Relaxed structures from a DFT study of Si on O's site in HfZrO4 (P-1)

They can include metastable forms and reference structures, such as a clean host or a free molecule. Learned potentials proposed many of the starting structures, and made any amorphous part.

A periodic cell (Hf12O47SiZr12, charge +2), relaxed in r2SCAN:
72
Lattice="-6.0065 5.1987 -5.2178 -6.0416 -5.2094 -5.2139 -3.3502 0.0228 10.493" pbc="T T T"
O -8.51 -0.813 -6.982
Zr -10.249 0.235 -6.735
Hf -7.392 -2.403 -6.347
O -9.086 1.754 -6.013
O -10.922 -1.282 -5.309
O -6.294 1.263 -5.18
O -6.319 -3.982 -5.136
O -11.426 1.23 -5.085
O -8.239 3.603 -4.522
O -8.137 -1.807 -4.409
Hf -9.914 -2.705 -4.079
Hf -9.913 2.309 -4.071
Zr -7.053 -0.23 -3.85
Zr -12.115 -0.226 -3.669
Zr -6.828 4.98 -3.645
O -8.682 0.899 -3.387
O -10.495 -1.32 -2.676
O -5.305 3.837 -2.707
O -5.855 1.333 -2.616
O -5.826 -3.667 -2.522
Si -4.741 -0.034 -2.55
O -10.987 1.335 -2.456
O -7.57 -0.9 -1.856
O -2.334 -0.861 -1.828
O -7.6 4.313 -1.801
O -12.793 -0.854 -1.731
Zr -14.537 0.198 -1.493
Zr -9.353 0.208 -1.476
Hf -6.397 2.75 -1.053
Hf -6.572 -2.401 -0.981
O -3.077 1.837 -0.86
O -8.231 -3.49 -0.802
O -8.132 1.702 -0.787
Zr -3.443 -0.07 -0.365
O -10.043 -1.287 -0.088
O -4.988 -1.403 0.055
O -10.488 1.273 0.121
O -5.324 1.254 0.232
O -7.181 3.425 0.815
O -12.33 -1.805 0.893
O -7.316 -1.732 0.854
Hf -9.016 -2.818 1.125
Hf -8.911 2.373 1.095
Zr -11.175 -0.208 1.544
Zr -6.094 -0.219 1.587
O -2.722 0.791 1.641
O -7.825 -4.338 1.816
O -12.952 0.829 1.799
O -7.792 0.854 1.832
O -9.604 -1.359 2.527
O -9.501 3.822 2.51
O -4.452 -1.372 2.555
O -10.128 -3.857 2.739
O -10.091 1.343 2.717
O -4.914 1.376 2.783
O -6.748 -0.854 3.514
Zr -8.494 0.211 3.74
Zr -3.373 0.182 3.713
Hf -10.653 2.745 4.135
Hf -5.584 -2.408 4.175
Hf -5.584 2.818 4.162
O -7.339 -3.446 4.429
O -7.348 1.813 4.386
O -9.174 -1.302 5.134
O -4.003 -1.282 5.136
O -9.163 3.908 5.191
O -4.506 1.26 5.348
O -6.314 -1.794 6.109
Hf -8.056 -2.814 6.259
Hf -8.042 2.445 6.286
Zr -5.092 -0.23 6.725
O -6.995 0.723 6.842

A periodic cell (Hf12O47SiZr12, charge +4), relaxed in r2SCAN:
72
Lattice="-6.0065 5.1987 -5.2178 -6.0416 -5.2094 -5.2139 -3.3502 0.0228 10.493" pbc="T T T"
O -8.536 -0.753 -6.933
Zr -10.359 0.129 -6.789
O -9.136 2.001 -6.427
Hf -7.407 -2.35 -6.315
O -10.976 -1.268 -5.299
O -6.404 -4.001 -5.224
O -11.315 1.3 -5.142
O -6.254 1.287 -5.124
O -8.087 3.377 -4.451
O -8.114 -1.766 -4.395
Hf -9.865 -2.769 -4.079
Hf -9.876 2.484 -4.117
Zr -7.06 -0.139 -3.757
Zr -12.064 -0.213 -3.683
O -8.738 0.86 -3.552
O -10.451 -1.328 -2.68
O -5.366 3.85 -2.687
O -5.975 -3.799 -2.566
O -10.937 1.371 -2.471
O -5.856 1.35 -2.495
Si -3.555 -2.03 -2.356
O -7.439 -0.847 -1.85
O -12.762 -0.845 -1.761
O -7.693 4.335 -1.795
O -2.537 -0.84 -1.727
Zr -14.498 0.21 -1.538
Zr -9.374 0.202 -1.487
Zr -4.332 0.427 -1.409
Hf -6.545 -2.457 -0.984
Hf -6.537 2.845 -1.046
O -8.243 -3.442 -0.774
O -8.225 1.736 -0.792
O -3.113 1.853 -0.838
O -10.008 -1.24 -0.064
O -4.911 -1.214 -0.117
O -10.531 1.284 0.139
O -5.427 1.344 0.166
O -7.266 3.499 0.828
O -12.301 -1.772 0.926
O -7.214 -1.747 0.873
Hf -8.97 -2.766 1.143
Hf -8.954 2.396 1.125
Zr -0.995 -0.237 1.519
Zr -11.175 -0.176 1.576
Zr -6.06 -0.172 1.57
O -7.785 -4.303 1.809
O -13.029 0.786 1.77
O -2.72 0.837 1.759
O -7.781 0.874 1.847
O -4.469 -1.356 2.519
O -9.6 -1.331 2.598
O -9.581 3.892 2.57
O -10.129 -3.821 2.728
O -10.049 1.389 2.77
O -4.966 1.388 2.765
O -6.714 -0.851 3.575
Zr -3.403 0.24 3.727
Zr -8.441 0.215 3.766
Hf -5.549 -2.437 4.142
Hf -10.462 2.818 4.242
Hf -5.575 2.844 4.18
O -7.32 -3.426 4.435
O -7.311 1.797 4.469
O -4.128 -1.254 5.167
O -9.059 3.958 5.196
O -9.13 -1.274 5.278
O -4.488 1.324 5.354
Hf -8.248 -2.979 6.171
Hf -7.991 2.422 6.376
O -6.293 -1.926 6.523
Zr -5.094 -0.074 6.758
O -6.924 0.816 7.073

A periodic cell (Hf12O47SiZr12, charge -1, atomic moments summing to 0.7 μB), relaxed in r2SCAN:
72
Lattice="-6.0065 5.1987 -5.2178 -6.0416 -5.2094 -5.2139 -3.3502 0.0228 10.493" pbc="T T T"
O -8.574 -0.841 -7.069
Zr -10.312 0.413 -6.832
Hf -7.394 -2.314 -6.341
Hf -7.336 2.746 -6.246
O -8.925 1.59 -5.86
O -10.954 -1.166 -5.33
O -6.349 -3.997 -5.245
O -6.209 1.261 -5.081
O -11.374 1.345 -5.029
O -8.099 -1.688 -4.416
O -8.124 3.495 -4.438
Hf -9.797 -2.735 -4.089
Hf -9.766 2.351 -4.054
Zr -12.04 -0.197 -3.681
Zr -6.753 -0.321 -3.595
O -8.555 0.899 -3.316
O -10.45 -1.332 -2.684
O -5.347 3.847 -2.731
O -6.07 -3.96 -2.522
O -10.91 1.327 -2.466
O -5.841 1.392 -2.415
Si -4.432 -1.846 -2.35
O -2.82 -1.123 -1.884
O -12.802 -0.892 -1.785
O -7.684 4.314 -1.805
O -7.545 -0.844 -1.691
Zr -14.558 0.184 -1.564
Zr -9.302 0.238 -1.481
Zr -4.352 0.424 -1.321
Hf -6.473 2.907 -1.048
Hf -6.469 -2.391 -0.923
O -8.243 -3.447 -0.767
O -3.019 1.817 -0.775
O -8.172 1.773 -0.734
O -10.026 -1.274 -0.079
O -4.914 -1.111 0.135
O -10.494 1.298 0.141
O -5.409 1.437 0.214
O -12.326 -1.764 0.837
O -7.233 3.509 0.847
O -7.253 -1.743 0.945
Hf -8.98 -2.813 1.125
Hf -8.951 2.424 1.118
Zr -11.163 -0.218 1.534
Zr -0.91 -0.198 1.507
Zr -6.038 -0.168 1.612
O -12.981 0.724 1.64
O -7.837 -4.387 1.747
O -7.796 0.911 1.838
O -2.684 0.888 1.78
O -9.588 -1.332 2.533
O -4.426 -1.371 2.588
O -9.694 3.887 2.563
O -10.135 -3.821 2.723
O -10.092 1.376 2.774
O -4.942 1.386 2.772
O -6.729 -0.809 3.493
Zr -3.357 0.249 3.727
Zr -8.48 0.25 3.757
Hf -5.535 -2.364 4.122
O -7.279 -3.453 4.2
Hf -5.569 2.838 4.163
O -7.283 1.76 4.459
O -9.126 -1.286 5.107
O -9.118 3.918 5.138
O -3.965 -1.243 5.152
O -4.527 1.282 5.35
O -6.288 -1.74 5.939
Hf -8.06 -2.958 6.056
Hf -8.023 2.427 6.373
Zr -5.214 -0.188 6.722
O -6.854 0.961 7.135

A periodic cell (Hf12O47SiZr12, charge +1, atomic moments summing to 0.7 μB), relaxed in r2SCAN:
72
Lattice="-6.0065 5.1987 -5.2178 -6.0416 -5.2094 -5.2139 -3.3502 0.0228 10.493" pbc="T T T"
O -8.523 -0.81 -6.973
Zr -10.334 0.215 -6.815
Hf -7.358 -2.377 -6.295
O -9.014 1.883 -6.082
O -10.964 -1.277 -5.323
O -6.327 -3.931 -5.147
O -11.327 1.288 -5.094
O -6.228 1.278 -5.111
O -8.135 -1.753 -4.394
O -8.056 3.403 -4.396
Hf -9.856 -2.795 -4.113
Hf -4.777 -2.802 -4.09
Hf -9.796 2.366 -4.025
Zr -6.93 -0.274 -3.696
Zr -12.047 -0.208 -3.681
O -8.678 0.852 -3.407
O -10.468 -1.344 -2.695
O -5.337 3.843 -2.706
O -6.063 -3.958 -2.525
O -5.88 1.383 -2.52
O -10.964 1.363 -2.436
Si -3.874 -2.071 -1.753
O -2.525 -0.994 -1.759
O -7.62 -0.857 -1.755
O -12.766 -0.841 -1.75
O -7.694 4.308 -1.798
Zr -9.37 0.216 -1.468
Zr -14.483 0.287 -1.475
Zr -4.333 0.451 -1.539
Hf -6.564 -2.459 -1.14
Hf -6.512 2.863 -1.064
O -8.263 -3.465 -0.793
O -8.2 1.745 -0.762
O -3.033 1.798 -0.803
O -4.735 -1.393 -0.341
O -10.023 -1.267 -0.066
O -5.416 1.267 0.148
O -10.52 1.292 0.17
O -7.17 -1.734 0.802
O -7.237 3.495 0.835
O -12.313 -1.765 0.874
Hf -8.954 -2.792 1.119
Hf -8.946 2.408 1.118
Zr -0.94 -0.207 1.494
Zr -11.182 -0.201 1.577
Zr -6.094 -0.183 1.561
O -7.763 -4.285 1.822
O -12.978 0.765 1.754
O -2.707 0.846 1.766
O -7.781 0.888 1.843
O -4.484 -1.343 2.463
O -9.56 -1.342 2.561
O -9.558 3.888 2.556
O -10.101 -3.829 2.75
O -10.052 1.385 2.778
O -4.971 1.384 2.753
O -6.734 -0.829 3.491
Zr -3.396 0.225 3.698
Zr -8.473 0.219 3.769
Hf -5.611 -2.391 4.196
Hf -10.461 2.816 4.245
Hf -5.571 2.844 4.166
O -7.308 1.79 4.442
O -7.34 -3.393 4.456
O -4.032 -1.266 5.133
O -9.136 -1.25 5.202
O -9.047 3.977 5.178
O -4.492 1.286 5.362
O -6.335 -1.73 6.118
Hf -8.002 2.434 6.359
Zr -5.122 -0.184 6.745
O -6.848 0.926 7.072

A periodic cell (Hf12O47SiZr12, charge +3, atomic moments summing to 0.6 μB), relaxed in r2SCAN:
72
Lattice="-6.0065 5.1987 -5.2178 -6.0416 -5.2094 -5.2139 -3.3502 0.0228 10.493" pbc="T T T"
O -8.517 -0.821 -6.946
Zr -10.327 0.093 -6.779
Hf -7.326 -2.368 -6.28
O -9.073 1.858 -6.149
O -10.965 -1.308 -5.303
O -6.313 -3.939 -5.15
O -11.33 1.271 -5.111
O -6.252 1.3 -5.107
O -8.107 -1.747 -4.372
O -8.085 3.434 -4.443
Hf -9.85 -2.777 -4.074
Hf -9.82 2.377 -4.05
Zr -12.061 -0.217 -3.665
Zr -6.962 -0.206 -3.721
O -8.662 0.875 -3.437
O -10.451 -1.335 -2.676
O -5.35 3.86 -2.701
O -5.966 -3.852 -2.518
O -5.85 1.396 -2.493
O -10.932 1.358 -2.45
Si -3.854 -2.12 -1.81
O -2.614 -0.972 -1.808
O -12.775 -0.859 -1.759
O -7.536 -0.865 -1.795
O -7.684 4.332 -1.801
Zr -9.373 0.206 -1.465
Zr -14.494 0.256 -1.494
Zr -4.285 0.514 -1.497
Hf -6.636 -2.498 -1.047
Hf -6.549 2.858 -1.049
O -8.289 -3.478 -0.762
O -8.2 1.726 -0.762
O -3.041 1.831 -0.795
O -4.736 -1.403 -0.439
O -10.002 -1.268 -0.053
O -5.385 1.264 0.145
O -10.518 1.285 0.161
O -7.162 -1.758 0.829
O -7.247 3.488 0.836
O -12.309 -1.752 0.886
Hf -8.964 2.411 1.122
Hf -8.984 -2.802 1.158
Zr -0.95 -0.193 1.505
Zr -11.158 -0.193 1.579
Zr -6.117 -0.159 1.579
O -7.772 -4.295 1.823
O -12.959 0.767 1.795
O -2.682 0.872 1.783
O -7.794 0.892 1.851
O -4.487 -1.336 2.435
O -9.56 -1.34 2.59
O -9.603 3.892 2.56
O -10.117 -3.83 2.756
O -10.058 1.385 2.788
O -4.972 1.387 2.752
O -6.735 -0.829 3.49
Zr -3.419 0.212 3.696
Zr -8.466 0.229 3.783
Hf -5.592 -2.391 4.169
Hf -10.477 2.823 4.239
Hf -5.57 2.845 4.178
O -7.306 -3.437 4.44
O -7.305 1.786 4.463
O -4.025 -1.272 5.118
O -9.123 -1.244 5.243
O -9.066 3.971 5.177
O -4.504 1.288 5.362
O -6.331 -1.721 6.075
Hf -8.058 -2.85 6.312
Hf -7.997 2.45 6.352
Zr -5.136 -0.176 6.717
O -6.869 0.921 7.093

A periodic cell (Hf12O47SiZr12, charge +6), relaxed in r2SCAN:
72
Lattice="-6.0065 5.1987 -5.2178 -6.0416 -5.2094 -5.2139 -3.3502 0.0228 10.493" pbc="T T T"
O -10.478 1.296 -8.22
O -8.515 -0.802 -7.072
Zr -10.268 -0.045 -6.615
Hf -7.483 -2.42 -6.358
O -9.12 1.869 -6.307
O -6.361 -3.971 -5.162
O -10.983 -1.351 -5.24
O -11.377 1.278 -5.234
O -6.239 1.286 -5.111
O -8.099 3.386 -4.453
O -8.139 -1.764 -4.446
Hf -9.847 -2.834 -4.063
Hf -9.887 2.428 -4.129
Zr -12.09 -0.262 -3.684
Zr -7.029 -0.176 -3.733
O -8.724 0.826 -3.59
O -10.467 -1.373 -2.678
O -5.314 3.886 -2.677
O -5.158 -1.615 -2.551
O -10.949 1.344 -2.55
O -5.857 1.344 -2.491
Si -3.634 -2.399 -2.395
O -2.693 -1.071 -1.804
O -12.784 -0.914 -1.796
O -7.57 -0.816 -1.815
O -7.604 4.354 -1.797
Zr -14.513 0.123 -1.541
Zr -9.388 0.173 -1.532
Zr -4.361 0.322 -1.437
Hf -6.545 2.781 -1.039
O -8.181 -3.469 -0.769
Hf -6.589 -2.296 -0.849
O -8.272 1.757 -0.828
O -3.121 1.755 -0.831
O -9.977 -1.304 -0.079
O -4.912 -1.224 -0.009
O -10.546 1.222 0.107
O -5.425 1.294 0.17
O -7.292 3.469 0.81
O -12.344 -1.656 0.877
O -7.246 -1.721 0.919
Hf -8.972 -2.867 1.146
Hf -8.959 2.38 1.102
Zr -10.98 -0.29 1.512
Zr -0.992 -0.334 1.478
Zr -6.014 -0.162 1.621
O -7.807 -4.368 1.809
O -7.772 0.867 1.846
O -2.598 0.871 1.82
O -9.58 -1.408 2.539
O -4.421 -1.383 2.55
O -9.614 3.841 2.587
O -10.088 1.339 2.747
O -10.158 -3.908 2.756
O -4.917 1.332 2.78
O -6.727 -0.903 3.638
Zr -8.423 0.259 3.741
Zr -3.344 0.211 3.756
Hf -5.472 -2.463 4.084
Hf -10.49 2.774 4.237
Hf -5.556 2.817 4.171
O -7.245 -3.521 4.363
O -7.284 1.777 4.488
O -9.249 -1.203 5.119
O -4.135 -1.296 5.191
O -9.082 3.93 5.191
O -4.48 1.276 5.372
Hf -8.222 -2.736 5.837
Hf -7.981 2.408 6.379
O -6.334 -2.089 6.525
Zr -5.138 -0.156 6.775
O -6.914 0.805 7.064

A periodic cell (Hf12O47SiZr12, charge +5, atomic moments summing to 0.5 μB), relaxed in r2SCAN:
72
Lattice="-6.0065 5.1987 -5.2178 -6.0416 -5.2094 -5.2139 -3.3502 0.0228 10.493" pbc="T T T"
O -8.607 -0.837 -7.028
Zr -10.385 0.045 -6.667
Hf -7.499 -2.386 -6.364
O -9.155 1.89 -6.261
O -10.979 -1.337 -5.262
O -6.397 -4.018 -5.164
O -11.389 1.27 -5.172
O -6.25 1.265 -5.094
O -8.147 -1.777 -4.439
O -8.103 3.385 -4.431
Hf -9.873 -2.831 -4.066
Hf -9.897 2.445 -4.12
Zr -12.096 -0.249 -3.677
Zr -7.081 -0.177 -3.739
O -8.745 0.836 -3.557
O -10.472 -1.364 -2.677
O -5.34 3.835 -2.682
O -5.053 -1.894 -2.562
Si -3.429 -2.468 -2.502
O -5.845 1.288 -2.481
O -10.96 1.355 -2.499
O -2.619 -1.106 -1.85
O -12.788 -0.885 -1.778
O -7.542 -0.847 -1.834
O -7.645 4.323 -1.765
Zr -14.518 0.156 -1.551
Zr -9.408 0.182 -1.498
Zr -4.328 0.288 -1.439
Hf -6.536 2.769 -1.035
Hf -6.571 -2.371 -0.913
O -8.231 -3.446 -0.763
O -8.253 1.723 -0.8
O -3.104 1.703 -0.807
O -10.038 -1.26 -0.065
O -4.927 -1.235 -0.039
O -10.561 1.269 0.137
O -5.418 1.287 0.16
O -7.269 3.454 0.827
O -12.373 -1.683 0.886
O -7.249 -1.732 0.885
Hf -8.993 -2.8 1.146
Hf -8.962 2.385 1.116
Zr -0.99 -0.302 1.533
Zr -11.151 -0.208 1.554
Zr -6.042 -0.178 1.599
O -7.82 -4.343 1.798
O -2.635 0.868 1.828
O -7.798 0.868 1.85
O -13.047 1.176 2.008
O -4.453 -1.369 2.544
O -9.65 -1.336 2.545
O -9.587 3.867 2.582
O -10.147 -3.856 2.755
O -4.951 1.35 2.77
O -10.12 1.392 2.772
O -6.748 -0.879 3.574
Zr -8.454 0.236 3.736
Zr -3.363 0.226 3.751
Hf -5.523 -2.428 4.128
Hf -5.578 2.827 4.174
Hf -10.465 2.795 4.296
O -7.303 -3.474 4.381
O -7.308 1.768 4.489
O -9.226 -1.25 5.144
O -4.102 -1.27 5.176
O -9.069 3.938 5.21
O -4.502 1.31 5.367
Hf -8.287 -2.827 5.944
O -6.347 -1.888 6.37
Hf -7.989 2.382 6.396
Zr -5.105 -0.127 6.752
O -6.889 0.82 7.104

A periodic cell (Hf12O47SiZr12, charge -2), relaxed in r2SCAN:
72
Lattice="-6.0065 5.1987 -5.2178 -6.0416 -5.2094 -5.2139 -3.3502 0.0228 10.493" pbc="T T T"
O -8.538 -0.902 -7.043
Zr -10.255 0.238 -6.676
Hf -7.34 -2.371 -6.324
Hf -7.395 2.808 -6.28
O -8.94 1.571 -5.912
O -10.917 -1.254 -5.312
O -6.226 1.245 -5.161
O -6.285 -3.941 -5.1
O -11.386 1.223 -5.009
O -8.112 -1.756 -4.435
O -7.974 3.338 -4.266
Hf -9.845 -2.852 -4.142
Hf -9.793 2.257 -3.91
Zr -6.916 -0.253 -3.749
Zr -12.056 -0.246 -3.668
O -8.667 0.703 -3.37
O -5.413 -1.356 -2.855
O -10.483 -1.405 -2.696
O -5.288 3.868 -2.72
O -5.939 1.44 -2.599
O -5.809 -3.851 -2.454
O -10.976 1.282 -2.38
O -7.666 -0.914 -1.78
O -2.408 -0.81 -1.833
O -12.774 -0.861 -1.74
Zr -4.263 0.508 -1.699
O -7.606 4.401 -1.736
Zr -14.513 0.226 -1.477
Zr -9.341 0.173 -1.439
Hf -6.468 -2.354 -1.051
Hf -6.479 2.85 -1.074
O -8.226 1.79 -0.827
O -3.03 1.829 -0.828
O -8.21 -3.49 -0.725
O -10.05 -1.285 -0.07
Si -4.482 -1.157 -0.117
O -5.467 1.485 0.11
O -10.503 1.284 0.181
O -12.384 -1.701 0.82
O -7.24 3.501 0.826
O -7.274 -1.728 0.864
Hf -8.932 -2.813 1.116
Hf -8.943 2.409 1.132
Zr -11.181 -0.205 1.567
Zr -6.015 -0.198 1.564
Zr -0.903 -0.218 1.552
O -7.825 0.872 1.775
O -7.773 -4.319 1.852
O -12.88 0.917 1.878
O -2.582 0.918 1.851
O -9.592 -1.325 2.521
O -9.5 3.86 2.538
O -4.413 -1.432 2.696
O -4.922 1.341 2.748
O -10.08 -3.819 2.761
O -10.099 1.396 2.771
O -6.763 -0.873 3.505
Zr -8.481 0.246 3.711
Zr -3.357 0.231 3.754
Hf -5.588 -2.388 4.213
Hf -5.563 2.821 4.154
O -7.316 1.818 4.357
O -7.316 -3.464 4.466
O -9.137 -1.27 5.095
O -9.134 3.948 5.144
O -4.016 -1.251 5.201
O -4.504 1.3 5.356
O -6.332 -1.756 6.096
Hf -8.085 2.46 6.272
Hf -8.073 -2.807 6.364
Zr -5.132 -0.218 6.774
O -6.879 0.904 6.851

A periodic cell (Hf12O47SiZr12), relaxed in r2SCAN:
72
Lattice="-6.0065 5.1987 -5.2178 -6.0416 -5.2094 -5.2139 -3.3502 0.0228 10.493" pbc="T T T"
O -8.458 -0.783 -6.992
Zr -10.229 0.192 -6.693
Hf -7.388 2.777 -6.367
Hf -7.369 -2.383 -6.323
O -9.094 1.739 -5.935
O -10.964 -1.284 -5.319
O -6.32 1.268 -5.157
O -6.293 -3.925 -5.098
O -11.416 1.267 -5.052
O -8.151 -1.77 -4.439
O -8.375 3.672 -4.401
Hf -9.936 2.196 -3.983
Zr -12.081 -0.308 -3.662
Zr -6.947 -0.278 -3.736
O -8.653 0.823 -3.39
O -10.502 -1.456 -2.719
O -5.353 -1.358 -2.691
O -5.285 3.868 -2.721
O -5.904 1.417 -2.623
O -5.8 -3.857 -2.452
O -11.004 1.21 -2.421
O -2.502 -0.918 -1.9
O -12.808 -0.912 -1.754
O -7.654 -0.919 -1.791
O -7.649 4.309 -1.807
Zr -4.252 0.34 -1.739
Zr -14.528 0.203 -1.467
Zr -9.376 0.161 -1.462
Hf -6.505 -2.403 -1.061
Hf -6.484 2.79 -1.092
O -3.142 1.971 -1.029
O -8.235 1.729 -0.811
O -8.158 -3.506 -0.731
O -10.023 -1.299 -0.071
O -5.539 1.302 0.013
O -10.515 1.258 0.16
Si -3.73 -0.482 0.484
O -7.145 -1.768 0.817
O -12.385 -1.705 0.834
O -7.253 3.462 0.796
Hf -3.84 2.246 0.983
Hf -8.912 -2.824 1.139
Hf -8.932 2.369 1.117
Zr -11.175 -0.22 1.557
Zr -5.985 -0.242 1.64
Zr -0.812 -0.148 1.598
O -7.776 0.885 1.839
O -7.777 -4.336 1.861
O -12.9 0.885 1.862
O -2.438 1.031 1.934
O -9.567 -1.355 2.532
O -9.524 3.841 2.549
O -4.475 -1.561 2.718
O -10.105 1.383 2.743
O -10.083 -3.85 2.775
O -4.939 1.309 2.813
O -6.777 -0.886 3.532
Zr -8.491 0.238 3.738
Zr -3.352 0.216 3.757
Hf -5.605 -2.435 4.233
Hf -5.559 2.804 4.162
O -7.334 1.796 4.408
O -7.335 -3.49 4.482
O -9.136 -1.262 5.176
O -4.018 -1.263 5.189
O -9.257 3.92 5.191
O -4.436 1.305 5.371
O -6.334 -1.761 6.09
Hf -8.076 2.43 6.286
Hf -8.051 -2.797 6.365
Zr -5.108 -0.222 6.754
O -6.839 0.911 6.884

A periodic cell (Hf12O47SiZr12, atomic moments summing to 1.3 μB), relaxed in r2SCAN:
72
Lattice="-6.0065 5.1987 -5.2178 -6.0416 -5.2094 -5.2139 -3.3502 0.0228 10.493" pbc="T T T"
O -8.522 -0.815 -6.985
Zr -10.273 0.208 -6.776
Hf -7.422 -2.411 -6.318
O -9.107 1.865 -6.198
O -10.918 -1.225 -5.31
O -6.305 -3.91 -5.151
O -11.408 1.332 -5.216
O -6.262 1.275 -5.152
O -8.113 -1.784 -4.407
O -7.84 3.392 -4.399
Hf -9.83 -2.853 -4.135
Zr -6.96 -0.201 -3.759
Zr -11.992 -0.135 -3.685
O -8.704 0.784 -3.459
Hf -9.02 2.691 -2.973
O -5.43 -1.335 -2.791
O -10.483 -1.344 -2.71
O -5.332 3.878 -2.683
O -5.873 -3.844 -2.549
O -5.937 1.393 -2.521
O -10.918 1.404 -2.356
O -7.79 4.179 -1.926
O -12.749 -0.835 -1.779
O -7.728 -0.835 -1.823
O -2.449 -0.84 -1.727
Zr -9.463 0.117 -1.46
Zr -14.487 0.247 -1.488
Zr -4.353 0.096 -1.43
Hf -6.59 -2.334 -1.199
O -8.31 1.856 -0.97
Hf -6.386 2.828 -1.046
O -3.103 1.762 -0.807
O -8.22 -3.49 -0.747
O -10.076 -1.306 -0.071
Si -4.243 -2.46 0.001
O -5.46 1.361 0.121
O -10.491 1.277 0.195
O -7.215 -1.723 0.756
O -7.223 3.556 0.766
O -12.379 -1.745 0.874
Hf -8.936 -2.795 1.131
Hf -8.932 2.441 1.101
Zr -6.021 -0.23 1.486
Zr -0.841 -0.136 1.484
Zr -11.191 -0.201 1.55
O -7.727 -4.266 1.838
O -12.947 0.859 1.792
O -7.757 0.918 1.755
O -2.603 0.895 1.845
O -9.608 -1.332 2.502
O -9.524 3.867 2.542
O -4.503 -1.217 2.736
O -10.065 1.387 2.745
O -10.071 -3.827 2.757
O -4.943 1.398 2.76
O -6.844 -0.925 3.418
Zr -8.497 0.218 3.697
Zr -3.431 0.312 3.792
Hf -10.599 2.855 4.14
Hf -5.642 -2.346 4.232
Hf -5.626 2.824 4.168
O -7.311 1.744 4.449
O -7.324 -3.443 4.476
O -9.176 -1.265 5.106
O -9.03 3.982 5.137
O -4.047 -1.229 5.217
O -4.517 1.319 5.394
O -6.371 -1.716 6.115
Hf -8.096 -2.773 6.338
Hf -8.059 2.382 6.373
Zr -5.187 -0.169 6.841
O -6.923 0.878 7.082

A periodic cell (Hf12O47SiZr12, charge +2), relaxed in r2SCAN:
72
Lattice="-6.0065 5.1987 -5.2178 -6.0416 -5.2094 -5.2139 -3.3502 0.0228 10.493" pbc="T T T"
O -8.488 -0.843 -6.984
Zr -10.222 0.183 -6.709
Hf -7.338 2.776 -6.363
Hf -7.389 -2.412 -6.291
O -9.058 1.709 -5.978
O -10.97 -1.273 -5.301
O -6.289 -3.952 -5.089
O -11.421 1.26 -5.092
O -6.289 1.259 -5.141
O -8.121 -1.792 -4.366
O -8.203 3.58 -4.426
Hf -9.911 -2.756 -4.196
Hf -9.884 2.143 -4.108
Zr -12.146 -0.261 -3.674
Zr -6.904 -0.253 -3.698
Zr -6.656 4.994 -3.623
O -8.669 0.789 -3.422
O -5.359 -1.391 -2.667
O -10.524 -1.335 -2.712
O -5.246 3.807 -2.698
O -5.833 -3.875 -2.473
O -10.978 1.417 -2.459
O -5.9 1.364 -2.54
O -12.822 -0.897 -1.759
O -7.665 -0.874 -1.766
O -2.537 -0.89 -1.762
O -7.608 4.361 -1.814
Zr -14.55 0.206 -1.47
Zr -9.399 0.189 -1.47
Zr -4.316 0.221 -1.495
Hf -6.51 -2.368 -1.074
Hf -6.514 2.797 -1.096
O -3.132 1.872 -0.878
O -8.213 -3.474 -0.782
O -8.258 1.763 -0.823
O -10.044 -1.296 -0.082
O -5.548 1.366 0.082
O -10.547 1.254 0.153
O -12.366 -1.758 0.843
O -7.219 -1.759 0.81
Si -3.4 -0.433 0.849
O -7.29 3.492 0.796
Hf -8.966 -2.806 1.134
Hf -8.986 2.389 1.09
Zr -6.124 -0.167 1.444
Zr -11.183 -0.239 1.557
O -2.572 0.78 1.723
O -7.819 0.878 1.798
O -7.81 -4.309 1.857
O -12.927 0.85 1.851
O -4.233 -1.209 2.207
O -9.571 -1.36 2.543
O -9.596 3.85 2.525
O -4.855 1.36 2.723
O -10.121 -3.851 2.79
O -10.08 1.36 2.754
O -6.672 -0.886 3.405
Zr -8.485 0.205 3.735
Zr -3.346 0.238 3.812
Hf -5.685 -2.436 4.234
Hf -5.573 2.809 4.155
O -7.284 1.713 4.434
O -7.352 -3.479 4.49
O -4.069 -1.283 5.074
O -9.13 -1.276 5.181
O -9.165 3.903 5.181
O -4.489 1.283 5.385
O -6.345 -1.767 6.106
Hf -8.03 2.351 6.33
Hf -8.069 -2.798 6.386
Zr -5.182 -0.196 6.796
O -6.914 0.842 7.042
